Relaxed surfaces of CsAgUTeS2 (Cmcm)

Miller indices refer to the conventional cell with roughly a = 4.2 Å, b = 16.1 Å, c = 11.4 Å. A slab's termination, or an adsorbate's site, needn't be the most stable one. Unless it was free, the lattice is the bulk crystal's, which may come from another functional.

A (011) slab (10 Ag, 10 Cs, 20 S, 10 Te and 10 U atoms, net moment 20.4 μB), relaxed in r2SCAN+rVV10:
60
Lattice="4.1584 0 0 0 19.7871 0 0 0 39.9135" pbc="T T F"
Ag 0 1.49 8.263
Te 2.079 3.014 8.914
S 0 19.079 9.324
S 2.079 8.197 10.211
S 2.079 11.654 10.335
U 2.079 0.386 10.61
U 0 9.941 10.572
Cs 0 5.237 11.133
Cs 0 14.33 11.373
S 0 1.405 12.108
Te 2.079 17.434 12.112
Ag 2.079 8.253 12.744
Ag 0 18.925 13.184
Te 0 9.893 13.603
S 2.079 6.078 13.945
S 0 15.108 14.844
Cs 2.079 1.809 15.123
U 2.079 16.918 15.224
U 0 7.192 15.35
S 0 18.663 15.668
Cs 2.079 12.109 15.814
S 2.079 8.284 16.806
Te 0 4.475 16.868
Ag 0 14.997 17.355
Ag 2.079 5.998 17.9
Te 2.079 16.556 18.316
S 0 12.783 18.552
S 2.079 2.261 19.512
Cs 0 8.692 19.787
U 0 4.016 19.957
U 2.079 13.91 19.957
Cs 0 19.127 20.126
S 2.079 5.771 20.402
S 0 15.037 21.362
Te 2.079 11.263 21.598
Ag 2.079 2.035 22.014
Ag 0 12.822 22.558
Te 0 3.557 23.046
S 2.079 19.536 23.107
Cs 2.079 15.711 24.1
S 0 9.156 24.245
U 0 0.84 24.563
U 2.079 10.901 24.69
Cs 2.079 6.223 24.79
S 0 12.711 25.07
S 2.079 1.954 25.968
Te 0 17.926 26.311
Ag 0 8.894 26.73
Ag 2.079 19.566 27.17
S 0 6.627 27.805
Te 2.079 10.386 27.801
Cs 0 13.489 28.541
Cs 0 2.796 28.781
U 2.079 7.646 29.304
U 0 17.878 29.341
S 2.079 16.165 29.579
S 2.079 19.622 29.702
S 0 8.74 30.59
Te 2.079 5.018 31
Ag 0 6.542 31.651

A (130) slab (8 Ag, 8 Cs, 16 S, 8 Te and 8 U atoms, net moment 16 μB), relaxed in r2SCAN+rVV10 with the first 18 atoms held:
48
Lattice="10.2754 0 0 0 11.1725 0 0 0 29.0813" pbc="T T F"
S 5.303 0.625 12.259
S 5.303 4.961 12.259
U 2.703 0 12.888
U 2.703 5.586 12.888
S 0.102 6.212 13.518
S 0.102 10.547 13.518
Te 3.803 8.379 13.729
Cs 7.519 8.379 13.951
Ag 1.102 8.379 14.282
Ag 1.779 2.793 14.799
Cs 5.637 2.793 15.13
Te 9.353 2.793 15.352
S 2.779 0.625 15.563
S 2.779 4.961 15.563
U 0.178 0 16.193
U 0.178 5.586 16.193
S 7.853 6.212 16.823
S 7.853 10.547 16.823
Cs 0.363 2.793 8.507
Te 4.187 2.793 8.498
Ag 6.886 2.793 8.689
S 7.765 0.593 9.198
S 7.765 4.993 9.198
U 5.288 0.064 9.688
U 5.288 5.522 9.688
Te 6.282 8.379 9.813
S 2.707 6.184 10.236
S 2.707 10.575 10.236
Cs 10.063 8.379 10.316
Ag 3.733 8.379 10.932
Ag 4.33 2.793 11.346
Cs 8.212 2.793 11.944
Te 1.651 2.793 12.024
Te 1.23 8.379 17.058
Cs 4.944 8.379 17.137
Ag 8.826 8.379 17.735
Ag 9.423 2.793 18.15
S 0.174 0.597 18.846
Cs 3.094 2.793 18.766
S 0.174 4.989 18.846
Te 6.874 2.793 19.269
U 7.868 5.651 19.393
U 7.868 11.108 19.393
S 5.391 6.179 19.884
S 5.391 10.579 19.884
Ag 6.27 8.379 20.392
Cs 2.517 8.379 20.575
Te 8.969 8.379 20.583

A (133) slab (10 Ag, 10 Cs, 20 S, 10 Te and 10 U atoms, net moment 20 μB), relaxed in r2SCAN+rVV10 with the first 25 atoms held:
60
Lattice="10.2754 0 0 -2.7025 14.9367 0 0 0 30.3137" pbc="T T F"
Ag 3.626 0.956 12.672
S 7.675 12.585 13.134
S 7.828 4.856 13.427
S 2.626 3.085 13.539
U 5.227 3.97 13.483
S 0.077 10.292 13.833
Ag 6.827 6.985 14.294
Cs 0.41 6.765 14.542
Te 4.127 6.618 14.708
U 7.751 10.342 14.719
Te 1.1 14.067 14.73
Cs 4.817 13.919 14.896
Ag -1.6 13.7 15.144
S 5.15 10.392 15.605
S 5.303 2.663 15.899
S 0.102 0.891 16.011
U 2.703 1.777 15.955
S 7.828 8.099 16.305
Ag 4.303 4.792 16.766
Cs 8.161 4.572 17.014
Te 1.602 4.424 17.18
U 5.227 8.149 17.191
Te -1.424 11.874 17.202
Cs 2.292 11.726 17.368
Ag 6.151 11.506 17.616
S 4.579 1.827 8.447
Te 8.704 3.841 9.292
Cs 2.172 4.044 9.781
U 2.119 14.793 9.904
Ag 6.143 3.118 9.975
S -0.365 14.759 10.807
S 2.115 12.307 10.854
U 7.833 6.028 11.046
S 5.199 5.233 11.135
S 0.046 6.848 11.071
Cs 2.978 8.889 11.702
Te 6.307 1.269 12.128
Ag -0.86 8.874 12.055
Te 6.724 8.855 12.145
Cs 9.946 1.692 12.345
U -0.048 12.577 12.379
S 2.593 8.04 18.196
S 2.794 0.426 18.308
S 5.095 13.696 18.409
U -2.559 14.624 18.478
S 5.435 5.891 18.71
Ag 1.971 2.576 19.285
Cs 5.876 1.848 19.473
U 2.964 5.764 19.536
Te 9.553 2.335 19.774
Te 6.159 9.637 19.786
Ag 3.452 9.578 19.883
Cs -0.566 10.326 20.522
S 2.563 11.631 20.811
U 5.034 12.451 20.781
S 7.667 13.264 20.829
S 3.325 3.781 21.016
Ag 8.952 0.426 21.51
Cs 3.019 0.124 21.987
Te 4.05 14.483 22.723

A (133) slab (16 Ag, 16 Cs, 32 S, 16 Te and 16 U atoms, net moment 32 μB), relaxed in r2SCAN+rVV10 with the first 24 atoms held:
96
Lattice="10.2754 0 0 -2.7025 14.9367 0 0 0 37.729" pbc="T T F"
Ag 4.303 4.792 16.766
Cs 8.161 4.572 17.014
Te 1.602 4.424 17.18
U 5.227 8.149 17.191
Te -1.424 11.874 17.202
Cs 2.292 11.726 17.368
Ag 6.151 11.506 17.616
S 2.626 8.199 18.077
S 2.779 0.47 18.371
U -2.524 14.521 18.427
S 5.15 13.635 18.483
S 5.303 5.906 18.777
Ag 1.779 2.598 19.238
Cs 5.637 2.379 19.486
Te 9.353 2.231 19.652
U 2.703 5.956 19.663
Te 6.327 9.68 19.673
Cs -0.232 9.533 19.84
Ag 3.626 9.313 20.087
S 0.102 6.006 20.549
S 7.828 13.213 20.843
U 5.227 12.327 20.899
S 2.626 11.442 20.954
S 2.779 3.712 21.248
S 4.651 1.871 8.441
Te 8.827 3.807 9.336
Cs 2.272 4.087 9.842
U 2.076 14.83 9.899
Ag 6.259 3.082 9.99
S 2.042 12.343 10.83
S -0.4 14.852 10.825
S 5.351 5.213 11.148
U 7.993 5.949 11.16
S 0.196 6.775 11.258
Cs 3.038 9.014 11.815
Te 6.288 1.217 12.131
Ag -0.77 8.829 12.11
Te 6.813 8.822 12.094
Cs 9.941 1.764 12.418
U -0.086 12.66 12.389
Ag 3.558 1.038 12.713
S 7.638 12.609 13.179
U 5.298 3.942 13.47
S 2.673 3.174 13.595
S 7.925 4.732 13.562
S 0.103 10.383 13.795
Ag 6.958 7.008 14.227
Te 4.24 6.646 14.681
U 7.74 10.338 14.69
Cs 0.557 6.893 14.766
Te 1.091 14.106 14.761
Cs 4.841 14.011 14.934
Ag -1.648 13.748 15.18
S 5.168 10.393 15.592
S 5.314 2.655 15.9
U 2.706 1.816 15.971
S 0.107 0.936 16.06
S 7.824 8.14 16.3
Ag 9.567 0.401 21.722
Cs 3.113 0.151 21.974
Te 6.855 0.033 22.143
U 0.167 3.773 22.145
Te 3.747 7.49 22.14
Cs 7.476 7.279 22.266
Ag 1.025 7.147 22.595
S 7.832 3.737 23.026
S 5.286 10.948 23.264
S 0.049 9.326 23.426
U 2.667 10.113 23.386
S 0.279 1.543 23.718
Ag 4.376 13.083 24.143
Cs -2.06 12.603 24.315
Cs 4.747 4.86 24.432
U 7.984 1.558 24.612
Te 1.085 5.336 24.676
Te 1.649 12.788 24.69
Ag 8.661 4.876 25.112
S 5.313 1.393 25.574
S 2.696 8.782 25.742
S 7.696 7.151 25.763
U 0.037 8.079 25.907
S 5.525 14.214 26.074
Ag 1.931 10.934 26.771
Cs 5.822 10.149 26.868
U 3.061 14.117 26.971
Ag 6.042 3.054 27.199
Te 8.757 3.055 27.274
Te -0.762 10.707 27.282
Cs 2.017 3.774 27.977
S 5.099 5.141 27.971
U 7.58 5.897 28.129
S -0.05 6.684 28.228
S 3.354 12.129 28.457
Ag -1.446 8.768 28.956
Cs 2.925 8.423 29.38
Te 6.616 7.874 30.138

A (110) slab (6 Ag, 6 Cs, 12 S, 6 Te and 6 U atoms, net moment 12 μB), relaxed in r2SCAN+rVV10:
36
Lattice="8.4261 0 0 0 11.1725 0 0 0 28.2592" pbc="T T F"
Ag 0.462 2.793 8.794
Cs 3.03 8.379 8.804
S 1.296 0.487 9.055
S 1.296 5.099 9.055
Te 7.505 8.379 9.148
Te 6.224 2.793 9.494
U 7.518 0.083 10.245
U 7.518 5.503 10.245
Cs 2.917 2.793 11.152
S 5.267 6.087 11.684
Ag 6.409 8.379 11.732
S 5.267 10.672 11.684
Ag 7.22 2.793 12.183
S 0.125 0.666 12.653
S 0.125 4.92 12.653
Cs 2.763 8.379 13.029
Te 5.093 2.793 14.027
U 6.374 0 14.13
U 6.374 5.586 14.13
Te 7.654 8.379 14.233
Cs 1.558 2.793 15.23
S 4.197 6.252 15.606
S 4.197 10.507 15.606
Ag 5.528 8.379 16.076
Ag 6.339 2.793 16.527
S 7.481 0.501 16.575
S 7.481 5.086 16.575
Cs 1.404 8.379 17.108
U 5.23 5.669 18.014
U 5.23 11.089 18.014
Te 6.524 8.379 18.765
Te 5.242 2.793 19.111
S 3.026 6.074 19.205
S 3.026 10.685 19.205
Cs 1.292 2.793 19.456
Ag 3.859 8.379 19.465

A (131) slab (8 Ag, 8 Cs, 16 S, 8 Te and 8 U atoms, net moment 16 μB), relaxed in r2SCAN+rVV10 with the first 17 atoms held:
48
Lattice="10.2754 0 0 2.5243 11.651 0 0 0 28.7965" pbc="T T F"
Cs 10.043 5.859 12.13
S 2.626 8.061 12.33
Ag 3.626 5.765 12.448
S 5.303 2.124 12.706
U 2.703 2.545 13.488
S 10.377 2.966 14.269
Ag 4.303 10.976 14.528
S 5.303 8.68 14.646
Cs 8.161 10.882 14.845
Te 3.803 4.985 15.086
U 2.703 7.902 15.072
Te 11.878 10.819 15.058
Cs 7.519 4.922 15.299
S 10.377 7.124 15.498
Ag 1.102 4.828 15.616
S 2.779 1.187 15.875
U 10.454 1.608 16.656
Te 9.025 7.089 8.03
Te 4.299 1.092 8.532
Ag 6.997 1.171 8.711
Cs 0.556 2.044 8.703
Cs 2.247 7.893 8.732
S 10.5 10.613 8.661
U 8.063 9.787 8.934
S 5.454 8.969 9.259
Ag 6.838 6.791 9.497
S 7.772 3.179 9.836
U 5.302 3.421 10.441
S 2.683 3.895 11.08
Ag 4.36 0.279 11.235
S 7.917 9.63 11.619
Te 1.668 0.124 11.854
Cs 8.267 0.327 11.865
Te 6.327 5.887 11.949
U 5.289 8.84 11.91
S 7.823 2.002 17.22
Ag 11.906 10.023 17.733
S 2.631 7.713 17.807
U 10.282 7.01 18.101
Cs 5.588 9.615 18.188
Te 1.008 4.093 18.404
S 7.812 6.418 18.362
Cs 4.782 4.56 18.847
Ag 8.568 4.093 18.924
Te 9.336 9.881 18.876
S 0.256 0.258 18.995
U 8.04 0.922 19.566
S 7.253 2.939 20.774

A (112) slab (8 Ag, 8 Cs, 16 S, 8 Te and 8 U atoms, net moment 16 μB), relaxed in r2SCAN+rVV10 with the first 16 atoms held:
48
Lattice="8.4261 0 0 2.0522 13.7761 0 0 0 30.0068" pbc="T T F"
Ag 6.474 3.321 13.284
U 7.4 6.703 13.369
U 8.426 13.591 13.369
Ag 8.326 10.086 13.455
Cs 2.795 2.614 14.264
S 5.254 5.261 14.3
Te 6.058 9.169 14.726
S 9.546 11.662 14.975
S 6.281 13.163 15.032
Te 7.716 1.881 15.28
S 8.519 5.789 15.706
Cs 2.552 8.436 15.742
Ag 5.448 0.963 16.552
U 6.374 4.346 16.637
U 7.4 11.234 16.637
Ag 7.299 7.728 16.723
Te 7.918 0.462 7.862
Cs 3.425 0.711 8.812
S 5.653 3.689 8.982
S 2.12 10.015 9.393
Ag 9.573 12.388 9.856
U 7.236 2.084 10.221
Cs 3.312 6.163 10.249
Ag 6.845 5.366 10.262
U 8.429 9.117 10.325
S 6.312 7.646 10.997
Te 7.193 11.655 11.259
S 8.453 0.232 11.84
Te 8.802 4.264 11.818
S 5.155 1.653 11.902
Cs 3.678 10.942 12.403
S 9.592 8.149 12.473
S 4.182 2.901 17.534
Cs 1.67 0.107 17.603
S 8.618 9.396 18.105
Te 4.972 6.785 18.189
S 5.321 10.817 18.167
Te 8.633 13.17 18.748
S 7.462 3.404 19.01
U 5.345 1.933 19.681
Ag 6.929 5.683 19.745
Cs 2.036 4.886 19.757
U 6.538 8.965 19.786
Ag 6.253 12.437 20.151
S 3.228 1.034 20.614
S 8.121 7.361 21.025
Cs 1.923 10.338 21.195
Te 5.856 10.587 22.145

A (001) slab (4 Ag, 4 Cs, 8 S, 4 Te and 4 U atoms, net moment 8.1 μB), relaxed in r2SCAN+rVV10 with the first 6 atoms held:
24
Lattice="4.1584 0 0 0 16.3311 0 0 0 27.5525" pbc="T T F"
Te 0 1.385 13.776
Cs 2.079 4.473 13.776
Ag 0 7.74 13.776
Te 2.079 9.55 13.776
Cs 0 12.638 13.776
Ag 2.079 15.905 13.776
Te 2.079 7.046 8.04
Ag 0 8.675 8.397
Cs 0 4.084 9.035
S 2.079 1.433 10.044
S 0 9.891 10.518
U 2.079 8.24 10.922
U 0 0.012 11.06
S 0 6.53 11.574
S 2.079 14.627 11.593
S 0 6.462 15.96
S 2.079 14.696 15.979
U 2.079 8.178 16.492
U 0 0.074 16.631
S 2.079 1.725 17.034
S 0 9.598 17.509
Cs 2.079 12.25 18.518
Ag 2.079 0.51 19.155
Te 0 15.212 19.512
